Relaxed structures: amorphous SiO2/HfO2 with an oxide layer of 75% W and 25% Cs

Each slab has the added oxide between SiO2 below and HfO2 above. Learned potentials melted, quenched and relaxed it. DFT then relaxed only its middle, for up to 12 steps.

A slab (Cs2Hf24O115Si24W6), relaxed in r2SCAN:
171
Lattice="10.5 0 0 0 10.5 0 0 0 31" pbc="T T F"
O 3.003 5.303 5.349
O 2.218 7.992 5.382
O 0.328 6.162 5.582
O 0.389 10.054 5.619
O 3.007 0.001 5.911
O 3.948 2.685 5.902
Si 1.937 6.441 5.887
O 8.006 0.011 6.04
O 5.602 4.932 6.129
O 9.13 8.247 6.108
Si 1.809 9.397 6.144
Si 4.059 4.326 6.194
O 8.254 5.712 6.346
Si 9.46 9.825 6.403
Si 9.542 6.713 6.46
Si 3.913 1.186 6.621
O 5.473 0.71 6.777
Si 6.841 5.403 7.126
Si 6.946 0.243 7.283
O 2.064 6.485 7.512
O 3.537 4.511 7.675
O 1.465 8.93 7.707
O 6.519 6.773 7.949
O 9.767 10.467 7.893
O 10.076 6.903 7.986
O 3.166 1.264 8.067
O 7.665 1.368 8.234
O 7.048 4.171 8.181
O 6.835 9.361 8.153
Si 1.074 7.456 8.347
Si 9.141 1.09 8.909
Si 6.793 7.977 9.008
O 10.055 2.446 9.145
Si 3.468 4.215 9.232
Si 3.013 0.669 9.608
O 2.095 3.387 9.562
O 4.856 3.438 9.552
O 3.559 9.642 9.56
Si 6.414 3.916 9.668
O 1.162 7.368 9.943
O 5.476 7.873 9.891
O 3.44 5.615 10.022
O 8.064 7.807 9.995
Si 0.541 3.366 10.075
O 8.854 0.317 10.28
O 1.545 0.677 10.338
O 0.088 4.916 10.274
O 7.245 2.749 10.459
O 6.455 5.201 10.636
Si 4.468 8.835 10.632
O 3.848 1.373 10.838
Si 0.583 6.288 11.021
Si 3.42 6.239 11.513
O 3.571 7.849 11.531
O 5.371 9.914 11.451
O 0.482 2.697 11.56
Si 8.349 7.653 11.592
Si 1.062 1.194 11.841
O 9.819 6.953 11.782
Si 8.904 0.113 11.86
O 1.859 5.946 12.02
Si 4.734 0.779 12.061
Si 7.142 2.57 12.068
O 10.433 0.145 12.323
Si 6.332 5.416 12.318
O 8.32 9.156 12.259
O 4.632 5.572 12.366
O 7.247 6.787 12.381
O 5.722 1.951 12.494
O 8.183 1.409 12.569
O 7.177 4.029 12.756
O 1.984 1.34 13.142
O 4.178 0.286 13.498
O 2.081 8.862 13.679
O 5.232 8.249 14.047
O 6.099 5.619 14.266
W 2.559 10.341 14.371
Cs 1.332 4.119 14.69
W 5.345 6.95 15.134
O 0.844 0.253 15.344
Cs 6.819 0.216 15.394
O 3.687 6.588 15.808
O 3.266 9.939 15.923
O 3.051 2.479 16.343
O 6.497 7.594 16.457
O 5.827 2.806 16.627
W 0.68 9.821 16.923
O 9.475 9.598 17.052
O 1.475 8.201 17.191
W 4.368 2.459 17.497
Hf 2.981 6.934 17.757
O 1.714 5.512 18.133
O 4.605 0.792 18.208
O 4.915 6.041 18.159
O 4.615 8.501 18.241
O 1.133 0.312 18.307
O 7.702 6.147 18.339
W 6.136 7.568 18.349
O 9.128 3.835 18.624
O 4.12 3.646 18.853
O 7.107 8.93 19.132
W 8.285 4.96 19.571
O 6.564 4.17 19.858
O 2.991 6.825 19.881
O 6.482 1.067 20.147
O 9.799 1.175 20.134
Hf 1.286 5.39 20.097
O 6.098 6.771 20.107
O 9.931 9.136 20.058
O 2.81 9.44 20.079
Hf 4.425 0.225 20.166
O 2.783 1.453 20.151
Hf 4.693 5.172 20.199
O 9.762 6.087 20.16
Hf 8.222 10.404 20.32
Hf 1.097 10.491 20.433
O 0.755 3.619 20.845
O 2.896 4.613 20.971
O 8.372 3.804 21.344
O 4.865 9.104 21.418
Hf 6.553 2.627 21.478
Hf 9.881 2.496 21.638
Hf 2.963 2.726 21.644
Hf 9.867 7.759 21.571
Hf 2.962 8.003 21.558
O 4.897 3.701 21.687
Hf 6.432 7.856 21.74
O 8.048 9.116 21.782
O 1.153 6.551 21.898
O 1.139 9.039 21.89
O 4.58 1.28 21.997
O 1.149 1.325 22.106
O 8.14 1.268 22.09
O 4.621 6.569 22.08
O 8.119 6.611 22.092
O 2.894 2.446 23.731
O 6.391 2.447 23.727
O 9.892 2.449 23.728
O 2.894 7.694 23.714
O 6.397 7.698 23.713
O 9.901 7.695 23.712
O 2.897 5.165 23.914
O 6.396 5.168 23.906
O 9.896 5.167 23.912
O 2.895 10.419 23.918
O 6.394 10.421 23.922
O 9.897 10.421 23.916
Hf 1.146 1.035 24.21
Hf 4.645 1.036 24.214
Hf 8.146 1.036 24.211
Hf 1.147 6.282 24.194
Hf 4.646 6.284 24.193
Hf 8.146 6.285 24.192
Hf 2.896 3.7 25.312
Hf 6.395 3.703 25.307
Hf 9.894 3.701 25.31
Hf 2.895 8.943 25.302
Hf 6.396 8.945 25.303
Hf 9.897 8.944 25.299
O 1.141 2.401 25.684
O 4.647 2.405 25.688
O 8.143 2.407 25.683
O 1.146 4.844 25.728
O 4.647 4.849 25.728
O 8.143 4.85 25.726
O 1.145 7.646 25.67
O 4.649 7.651 25.665
O 8.148 7.652 25.665
O 1.145 10.088 25.731
O 4.642 10.092 25.737
O 8.149 10.093 25.732

A slab (Cs2Hf24O115Si24W6), relaxed in r2SCAN:
171
Lattice="10.5 0 0 0 10.5 0 0 0 30" pbc="T T F"
O 0.218 3.483 5.049
O 7.656 1.917 5.123
O 2.867 2.865 5.087
O 5.545 3.432 5.054
O 0.972 0.906 5.186
O 0.403 8.743 5.242
O 8.999 10.304 5.242
O 10.279 6.094 5.36
O 8.203 4.44 5.458
Si 1.363 2.436 5.576
Si 7.058 3.302 5.67
Si 9.795 4.607 5.809
O 2.228 7.192 5.772
Si 0.024 10.211 5.764
Si 4.264 2.882 5.933
Si 7.805 0.562 5.987
Si 0.621 7.326 5.983
O 6.435 10.212 5.983
O 4.045 9.175 6.232
O 4.459 1.349 6.462
Si 3.308 7.849 6.781
Si 5.028 10.358 6.766
O 4.31 6.599 7.071
O 1.403 2.57 7.197
O 6.815 3.069 7.241
O 4.238 3.925 7.191
O 10.083 4.404 7.421
O 0.079 10.281 7.401
O 8.265 0.832 7.532
O 2.075 5.135 7.602
O 0.199 7.421 7.567
Si 3.682 5.298 7.824
Si 1.043 3.939 7.997
O 2.537 8.238 8.17
O 5.268 10.115 8.345
Si 9.358 0.05 8.454
Si 1.166 7.661 8.831
Si 6.854 3.146 8.877
O 8.393 3.095 9.347
O 8.774 9.316 9.254
O 3.928 5.682 9.369
O 6.713 7.936 9.407
Si 5.538 9.059 9.543
O 10.002 1.058 9.553
O 6.057 1.902 9.6
O 1.06 3.538 9.582
O 1.221 6.215 9.564
O 6.24 4.404 9.736
O 4.258 8.27 10.097
Si 8.157 8.124 10.169
O 0.878 8.409 10.232
Si 9.091 2.083 10.386
O 9.059 6.908 10.466
Si 3.986 6.757 10.586
O 5.944 10.029 10.756
Si 6.429 1.029 10.911
Si 0.69 3.803 11.134
Si 1.048 6.799 11.121
O 8 1.214 11.205
Si 5.54 4.629 11.18
O 4.043 3.957 11.273
O 9.912 2.877 11.5
O 5.286 6.207 11.456
O 2.689 6.827 11.519
O 0.542 5.297 11.631
O 7.93 8.574 11.699
O 1.787 3.143 12.201
O 5.73 1.347 12.338
O 6.226 3.9 12.497
Cs 1.762 10.305 12.537
Si 3.184 3.735 12.622
O 0.427 7.453 12.561
W 9.063 7.338 12.699
O 8.333 5.834 13.076
Si 5.609 2.619 13.303
O 3.983 2.674 13.521
O 3.156 5.066 13.602
Cs 6.21 9.31 13.841
O 8.966 8.225 14.231
O 3.664 7.693 14.28
O 9.347 2.835 14.575
O 6.123 2.396 14.807
W 3.719 6.141 14.991
O 5.461 6.154 15.62
W 9.673 3.965 15.81
O 8.628 5.461 15.789
O 2.239 9.931 15.825
O 3.753 3.996 16.02
O 0.944 4.23 16.03
O 8.032 0.199 16.137
O 2.563 6.263 16.348
Hf 5.138 2.75 16.524
O 7.522 7.949 16.761
Hf 6.999 5.852 16.904
O 4.361 0.78 17.005
O 6.491 3.993 17.118
W 3.189 9.929 17.22
O 9.243 3.273 17.428
O 4.09 8.357 17.351
W 8.065 9.524 17.369
Hf 2.43 4.446 17.498
O 4.01 3.122 18.365
O 9.617 9.513 18.367
O 6.775 10.015 18.541
O 1.203 3.108 18.615
O 2.007 9.958 18.645
O 5.941 6.403 18.724
O 0.682 5.657 18.834
O 8.305 5.703 18.785
O 3.242 5.775 18.916
Hf 9.703 4.319 19.139
Hf 4.306 7.451 19.169
O 6.747 2.418 19.288
O 4.406 9.533 19.77
O 9.47 2.31 19.933
Hf 4.457 2.805 20.212
Hf 1.281 2.419 20.419
Hf 1.859 5.807 20.428
Hf 7.055 6.029 20.373
O 7.954 8.149 20.388
Hf 9.585 9.334 20.373
O 3.014 1.285 20.524
Hf 6.35 9.61 20.471
O 2.79 7.694 20.559
Hf 2.512 9.774 20.587
W 7.772 2.297 20.668
O 2.818 3.925 20.692
O 8.16 0.406 20.81
O 8.161 4.181 20.806
O 0.545 0.42 20.909
O 5.584 7.624 20.944
O 5.681 1.012 21.047
O 0.348 4.287 20.983
O 5.585 4.354 20.971
O 0.259 7.888 20.982
O 1.645 2.511 22.61
O 6.894 2.51 22.608
O 1.647 6.012 22.611
O 6.897 6.012 22.61
O 1.647 9.511 22.609
O 6.897 9.511 22.61
O 4.368 2.509 22.804
O 9.618 2.509 22.803
O 4.367 6.007 22.805
O 9.619 6.008 22.805
O 4.369 9.507 22.805
O 9.618 9.508 22.805
Hf 0.232 0.758 23.092
Hf 5.481 0.758 23.092
Hf 0.233 4.258 23.093
Hf 5.482 4.258 23.093
Hf 0.232 7.759 23.093
Hf 5.483 7.758 23.094
Hf 2.896 2.507 24.193
Hf 8.145 2.507 24.193
Hf 2.896 6.006 24.196
Hf 8.147 6.006 24.195
Hf 2.897 9.505 24.195
Hf 8.146 9.506 24.193
O 1.6 0.76 24.567
O 4.042 0.756 24.616
O 6.85 0.762 24.566
O 9.292 0.756 24.616
O 1.6 4.26 24.567
O 4.042 4.257 24.619
O 6.851 4.261 24.565
O 9.292 4.256 24.618
O 1.6 7.762 24.569
O 4.041 7.754 24.618
O 6.849 7.761 24.569
O 9.291 7.756 24.617

A slab (Cs2Hf24O115Si24W6), relaxed in r2SCAN:
171
Lattice="10.5 0 0 0 10.5 0 0 0 31" pbc="T T F"
O 1.528 5.65 5.447
O 10.086 7.745 5.546
O 2.357 2.89 5.648
O 7.409 8.107 5.634
O 4.692 8.739 5.587
O 2.846 0.21 5.695
O 0.362 1.265 5.722
O 3.949 4.829 6.072
Si 0.961 7.053 6.128
O 2.122 8.178 6.066
O 8.904 10.155 6.116
Si 1.901 1.433 6.21
Si 2.369 4.428 6.201
O 8.444 2.309 6.347
Si 8.849 8.543 6.267
Si 3.306 9.261 6.294
O 6.804 4.389 6.36
Si 5.981 8.136 6.398
Si 9.491 1.085 6.567
Si 5.364 5.053 6.841
O 5.612 6.641 6.881
Si 8.04 3.655 7.171
O 9.398 4.539 7.423
O 0.579 6.617 7.645
O 1.598 4.3 7.657
O 6.166 9.104 7.705
O 1.927 1.31 7.843
O 8.875 8.168 7.841
O 3.611 9.394 7.893
O 9.86 1.13 8.155
Si 0.256 5.11 8.161
O 5.057 4.369 8.272
O 7.438 3.297 8.648
Si 4.966 9.235 8.784
Si 0.757 1.27 8.959
Si 6.075 3.803 9.343
Si 8.989 8.312 9.446
O 10.401 5.005 9.744
O 4.931 7.892 9.733
O 1.096 10.383 9.707
O 5.173 10.476 9.809
O 0.023 8.036 9.863
O 0.991 2.413 10.068
O 8.594 9.749 10.138
O 5.27 2.677 10.162
O 8.101 7.213 10.254
O 6.377 5.01 10.351
O 2.525 8.181 10.414
Si 1.146 8.989 10.489
Si 3.982 7.958 11.053
Si 9.923 4.796 11.305
Si 5.31 0.022 11.445
Si 1.531 2.74 11.581
O 8.455 4.05 11.571
Si 4.66 2.806 11.655
O 3.092 3.26 11.666
Si 8.317 9.975 11.746
Si 6.949 4.69 11.823
O 6.853 0.111 11.877
Si 8.348 7.054 11.883
O 9.748 6.239 12.026
O 4.488 9.226 11.951
O 0.912 9.333 12.038
O 0.582 3.957 12.051
O 3.977 6.76 12.142
O 4.622 1.286 12.191
O 9.412 0.446 12.453
O 1.348 1.448 12.544
O 5.775 3.721 12.488
O 7.163 6.13 12.532
O 8.369 8.533 12.495
Si 0.462 0.117 12.899
W 3.679 7.136 14.01
O 2.072 7.803 14.286
O 0.651 10.179 14.425
O 4.778 8.314 14.706
O 3.82 5.639 14.839
O 9.933 7.688 14.99
O 6.829 10.138 15.098
O 0.162 4.694 15.248
Cs 3.61 2.664 15.453
Cs 8.393 2.335 15.645
W 0.714 8.762 15.747
O 8.2 5.964 15.771
W 9.991 5.995 16.153
O 0.772 1.728 16.33
W 5.923 9.266 16.3
O 0.95 7.083 16.718
O 6.212 7.497 16.658
O 2.347 9.076 16.669
O 4.395 10.138 16.801
O 10.293 9.696 16.934
Hf 7.479 6.316 17.719
O 9.527 5.318 17.818
O 6.721 9.807 17.815
O 2.113 3.592 17.909
O 6.307 4.642 17.932
O 8.972 7.812 17.933
W 0.965 2.132 17.987
O 2.508 0.927 18.285
O 9.859 2.946 18.264
W 3.054 9.652 18.328
Hf 9.706 9.239 18.986
O 4.207 8.398 19.145
O 1.533 9.046 19.075
O 0.213 0.765 19.265
O 6.905 7.471 19.369
O 4.532 0.218 19.498
O 4.27 5.725 19.586
O 0.914 5.753 19.62
Hf 2.611 4.565 19.702
Hf 5.889 4.351 19.813
Hf 9.808 4.397 19.786
O 7.911 5.194 19.819
Hf 6.128 9.381 19.785
O 8.045 10.236 19.819
O 4.06 3.216 20.206
O 1.187 3.191 20.283
O 6.457 2.517 20.459
O 9.663 8.001 20.65
Hf 4.445 1.449 21.046
O 9.324 2.737 20.957
Hf 7.944 1.303 21.146
Hf 0.684 1.457 21.145
Hf 7.763 6.8 21.108
Hf 0.884 7.006 21.206
Hf 4.244 7.059 21.151
O 2.556 8.049 21.353
O 2.579 0.741 21.519
O 5.979 8.136 21.454
O 6.095 0.257 21.593
O 2.593 5.485 21.612
O 6.076 5.515 21.575
O 9.653 5.589 21.619
O 9.669 0.242 21.717
O 0.84 1.469 23.262
O 4.341 1.467 23.264
O 7.843 1.47 23.263
O 0.843 6.717 23.261
O 4.341 6.718 23.259
O 7.841 6.72 23.261
O 0.845 4.191 23.457
O 4.343 4.191 23.458
O 7.843 4.193 23.457
O 0.847 9.442 23.459
O 4.344 9.441 23.459
O 7.843 9.443 23.458
Hf 2.596 0.056 23.749
Hf 6.094 0.057 23.748
Hf 9.595 0.056 23.746
Hf 2.594 5.306 23.745
Hf 6.093 5.306 23.745
Hf 9.594 5.306 23.744
Hf 0.844 2.72 24.846
Hf 4.344 2.721 24.848
Hf 7.844 2.721 24.846
Hf 0.845 7.97 24.846
Hf 4.343 7.968 24.846
Hf 7.842 7.97 24.845
O 2.592 1.428 25.218
O 6.093 1.428 25.218
O 9.594 1.424 25.218
O 2.596 6.677 25.215
O 6.092 6.677 25.216
O 9.592 6.674 25.216
O 2.594 3.869 25.275
O 6.094 3.868 25.272
O 9.594 3.865 25.269
O 2.594 9.118 25.277
O 6.093 9.117 25.274
O 9.594 9.114 25.269

A slab (Cs2Hf24O115Si24W6), relaxed in r2SCAN:
171
Lattice="10.5 0 0 0 10.5 0 0 0 31" pbc="T T F"
O 2.196 9.582 5.369
O 3.457 1.497 5.508
O 4.907 9.695 5.527
O 2.229 6.995 5.654
O 3.56 4.339 5.751
O 10.252 8.343 5.884
Si 3.481 10.419 5.939
Si 1.383 8.343 6.088
O 7.583 8.795 6.139
Si 3.714 2.834 6.438
Si 2.72 5.62 6.418
O 10.402 2.577 6.649
Si 6.082 9.27 6.604
O 9.355 0.16 6.724
O 1.267 4.969 6.738
Si 9.071 9.065 6.795
O 5.261 2.635 6.958
O 6.335 0.138 7.419
Si 0.986 3.529 7.412
Si 9.438 1.567 7.505
O 2.467 2.821 7.535
O 5.471 8.047 7.468
O 3.37 10.364 7.579
O 7.912 2.169 7.658
O 3.667 6.087 7.664
O 1.453 8.596 7.694
Si 6.341 1.71 7.774
O 9.073 8.654 8.384
Si 4.519 7.212 8.476
Si 2.511 9.425 8.597
O 0.241 3.894 8.786
O 10.253 1.353 8.899
O 9.43 6.233 9.124
O 3.45 8.221 9.187
O 5.765 1.667 9.315
O 5.49 6.446 9.524
Si 9.135 7.714 9.675
O 1.656 10.252 9.72
Si 10.408 5.121 9.808
Si 0.444 0.763 10.242
O 1.231 5.901 10.431
O 4.744 9.816 10.434
O 7.712 7.646 10.463
Si 5.607 0.7 10.61
O 10.453 8.151 10.554
Si 6.426 6.708 10.853
O 7.065 0.2 11.086
O 9.614 0.316 11.07
O 9.58 4.583 11.073
Si 1.199 7.334 11.249
O 1.168 1.735 11.34
O 7.965 2.611 11.329
O 6.987 5.236 11.41
O 2.693 7.944 11.441
Si 4.157 8.727 11.552
Si 8.288 1.042 11.709
O 4.872 1.504 11.813
Si 8.203 4.159 11.811
O 5.325 7.564 11.77
O 0.732 7.194 12.79
O 3.857 9.723 12.803
Si 1.268 1.876 12.981
Si 4.164 0.813 13.112
O 8.313 6.83 13.16
O 8.399 0.91 13.312
O 2.828 1.697 13.377
O 0.703 3.346 13.401
O 8.576 4.045 13.394
O 0.441 0.808 13.849
O 9.667 9.133 13.785
W 9.733 7.292 13.949
Cs 3.174 5.55 14.118
Si 9.493 0.188 14.285
Si 9.969 4.025 14.265
O 5.133 0.744 14.389
O 6.609 8.953 14.432
O 10.413 5.574 14.453
O 4.854 3.489 15.411
W 5.506 9.676 15.535
O 9.84 3.369 15.72
O 4.324 8.425 15.744
O 9.111 0.29 15.815
O 9.366 7.498 15.785
O 6.959 1.791 16.644
O 4.313 0.796 16.747
W 5.247 2.308 16.655
Cs 6.287 6.114 17.037
O 6.576 9.663 17.026
O 0.114 5.624 17.237
W 10.054 7.391 17.527
Hf 8.189 0.271 17.625
Hf 10.299 3.659 17.661
O 9.447 9.153 17.832
O 1.547 2.834 18.093
O 1.214 7.904 18.099
O 5.072 3.235 18.189
O 9.062 2.139 18.288
O 8.746 6.85 18.633
O 1.72 0.272 19.339
O 4.449 6.216 19.434
O 9.813 4.438 19.567
O 7.64 9.846 19.604
O 3.864 1.319 19.724
W 2.057 2.011 19.68
O 6.896 1.704 19.884
O 3.727 9.058 19.877
O 6.922 4.242 20.037
Hf 1.593 8.522 20.045
O 3.175 3.625 20.15
Hf 5.247 2.842 20.241
Hf 8.576 2.838 20.216
O 6.591 7.444 20.217
Hf 8.738 8.247 20.299
O 10.306 9.598 20.302
O 0.254 2.238 20.386
O 0.209 7.111 20.494
W 4.771 7.609 20.495
O 2.781 7.085 21.054
Hf 7.038 0.216 21.4
Hf 10.235 5.368 21.375
Hf 3.676 0.128 21.46
Hf 3.329 5.191 21.491
Hf 6.884 5.552 21.543
Hf 0.197 0.542 21.592
O 8.753 1.327 21.628
O 2.117 1.52 21.642
O 8.566 6.589 21.603
O 5.269 1.35 21.766
O 5.128 4.102 21.911
O 5.235 9.246 21.872
O 1.787 9.5 21.91
O 8.646 4.08 21.961
O 1.52 4.532 21.963
O 5.048 6.571 22.017
O 8.39 9.23 22.026
O 3.398 0.014 23.602
O 6.9 0.015 23.604
O 10.401 0.015 23.602
O 3.401 5.266 23.621
O 6.903 5.267 23.62
O 10.402 5.267 23.62
O 3.406 2.741 23.811
O 6.905 2.743 23.812
O 10.403 2.744 23.811
O 3.403 7.989 23.805
O 6.902 7.988 23.804
O 10.402 7.989 23.803
Hf 1.654 3.858 24.107
Hf 5.154 3.857 24.107
Hf 8.653 3.859 24.106
Hf 1.652 9.106 24.087
Hf 5.153 9.106 24.087
Hf 8.653 9.104 24.087
Hf 3.404 1.267 25.19
Hf 6.904 1.269 25.191
Hf 10.403 1.269 25.19
Hf 3.402 6.526 25.201
Hf 6.902 6.525 25.201
Hf 10.402 6.525 25.2
O 1.654 2.419 25.626
O 5.155 2.418 25.629
O 8.654 2.418 25.628
O 1.65 5.233 25.575
O 5.152 5.234 25.575
O 8.651 5.233 25.576
O 1.651 7.675 25.62
O 5.152 7.676 25.622
O 8.652 7.674 25.622
O 1.654 10.48 25.555
O 5.151 10.48 25.554
O 8.655 10.478 25.555

A slab (Cs2Hf24O115Si24W6), relaxed in r2SCAN:
171
Lattice="10.5 0 0 0 10.5 0 0 0 31" pbc="T T F"
O 2.8 1.732 5.333
O 3.78 4.45 5.426
O 2.109 9.531 5.565
O 5.702 6.305 5.681
O 2.849 6.98 5.758
Si 3.501 2.99 6.115
Si 4.111 5.93 6.077
O 8.087 7.658 6.151
Si 2.239 0.499 6.263
Si 1.842 8.138 6.407
O 0.204 7.961 6.463
O 4.866 2.257 6.605
O 8.111 5.045 6.554
Si 7.133 6.383 6.553
O 0.777 1.049 6.69
O 9.102 10.183 6.668
Si 9.228 8.556 6.921
O 8.94 2.442 6.978
Si 9.775 1.052 7.277
O 2.535 3.349 7.38
O 3.264 0.193 7.545
Si 8.142 3.76 7.579
O 4.159 5.885 7.7
O 6.579 3.515 7.857
O 2.259 8.384 7.976
Si 5.511 2.351 8.079
O 6.653 6.576 8.095
O 4.837 8.443 8.109
Si 3.508 9.333 8.439
Si 5.133 6.892 8.544
O 8.918 8.432 8.511
O 6.283 1.079 8.725
O 9.939 0.973 8.897
Si 2.794 3.078 8.949
O 4.367 2.756 9.148
O 8.663 4.085 9.089
O 1.875 1.847 9.462
O 2.33 4.372 9.81
Si 8.291 8.717 9.976
O 3.581 9.785 9.981
Si 0.452 1.439 10.087
O 4.787 6.588 10.053
Si 6.896 0.958 10.215
O 7.995 10.291 10.229
O 6.847 8.059 10.402
Si 8.753 3.408 10.55
O 7.589 2.307 10.741
O 10.206 2.702 10.77
O 9.324 8.179 11.106
O 5.631 0.685 11.183
O 0.783 0.362 11.279
Si 2.089 4.856 11.334
Si 4.33 10.241 11.335
O 5.118 4.141 11.356
Si 4.73 5.632 11.392
O 0.604 5.495 11.503
O 8.657 4.498 11.735
O 3.164 5.936 11.841
Si 6.181 7.95 11.903
O 4.904 8.945 12.119
O 3.273 0.57 12.241
O 2.19 3.574 12.341
O 5.694 6.511 12.406
Si 9.901 5.168 12.537
Si 1.696 0.448 12.626
Si 8.952 8.025 12.684
O 7.376 8.361 12.923
O 9.336 6.533 13.187
O 1.149 1.637 13.591
Cs 5.63 2.798 13.64
O 9.698 9.129 13.554
O 1.688 9.648 13.623
Si 1.351 3.248 13.679
O 10.483 4.133 13.667
O 2.226 3.577 15.007
W 0.417 9.329 15.002
O 0.233 7.629 15.527
Cs 4.481 8.56 15.46
O 8.083 2.978 15.569
O 9.851 0.065 15.755
O 3.69 5.78 16.306
O 1.613 9.699 16.389
W 2.604 4.498 16.634
O 0.986 5.315 16.642
O 8.816 5.412 16.858
O 3.975 3.071 16.958
W 8.056 3.803 17.073
O 5.828 1.155 17.457
O 6.328 3.975 17.542
Hf 10.294 6.792 17.458
O 9.461 8.696 17.529
Hf 0.26 0.073 17.682
O 0.897 1.902 17.719
O 3.341 8.51 18.167
W 5.114 2.469 18.274
O 8.785 2.74 18.354
O 2.404 4.316 18.484
O 6.278 7.486 18.705
O 1.097 7.152 18.997
Hf 8.191 8.63 19.047
O 9.051 6.783 19.105
O 9.359 0.033 19.252
Hf 1.031 3.093 19.274
O 3.842 1.721 19.356
O 1.231 9.898 19.361
W 2.586 8.446 19.703
O 6.391 2.586 19.78
O 4.698 4.78 19.798
O 6.982 10.283 19.758
O 10.451 4.651 19.957
Hf 8.214 1.562 20.073
W 5.567 6.542 20.074
O 7.006 5.498 20.322
O 3.566 6.9 20.368
O 10.236 2.036 20.583
O 3.483 9.738 20.572
Hf 10.32 6.761 20.768
O 8.98 8.507 20.928
O 2.14 3.054 20.973
Hf 0.026 10.073 21.184
Hf 3.434 1.261 21.323
O 5.962 7.913 21.255
O 1.052 8.322 21.295
Hf 3.262 4.759 21.408
Hf 6.284 3.929 21.474
O 8.145 3.072 21.576
Hf 6.676 9.708 21.623
Hf 9.983 3.849 21.744
O 4.538 3.022 21.783
O 8.487 0.394 21.888
O 1.436 5.586 21.933
O 5.229 0.496 22.017
O 1.602 0.603 22.004
O 9.044 5.665 21.975
O 5.09 5.604 22.055
O 3.336 4.46 23.649
O 3.336 9.708 23.649
O 10.334 9.71 23.649
O 6.835 4.459 23.651
O 10.335 4.461 23.652
O 6.835 9.709 23.65
O 3.336 1.736 23.845
O 6.836 1.737 23.847
O 10.335 1.737 23.846
O 3.336 6.987 23.847
O 6.837 6.986 23.846
O 10.337 6.988 23.843
Hf 1.585 0.624 24.131
Hf 5.086 0.623 24.134
Hf 8.584 0.625 24.134
Hf 1.585 5.874 24.134
Hf 5.086 5.874 24.134
Hf 8.586 5.873 24.134
Hf 3.336 3.21 25.233
Hf 6.836 3.211 25.235
Hf 10.336 3.21 25.235
Hf 3.336 8.46 25.234
Hf 6.837 8.459 25.234
Hf 10.336 8.459 25.232
O 1.589 4.504 25.607
O 5.082 4.504 25.607
O 8.582 4.506 25.609
O 1.584 9.754 25.605
O 5.085 9.754 25.607
O 8.584 9.754 25.607
O 1.585 2.063 25.657
O 5.085 2.064 25.658
O 8.586 2.065 25.659
O 1.585 7.314 25.659
O 5.087 7.314 25.659
O 8.588 7.313 25.659
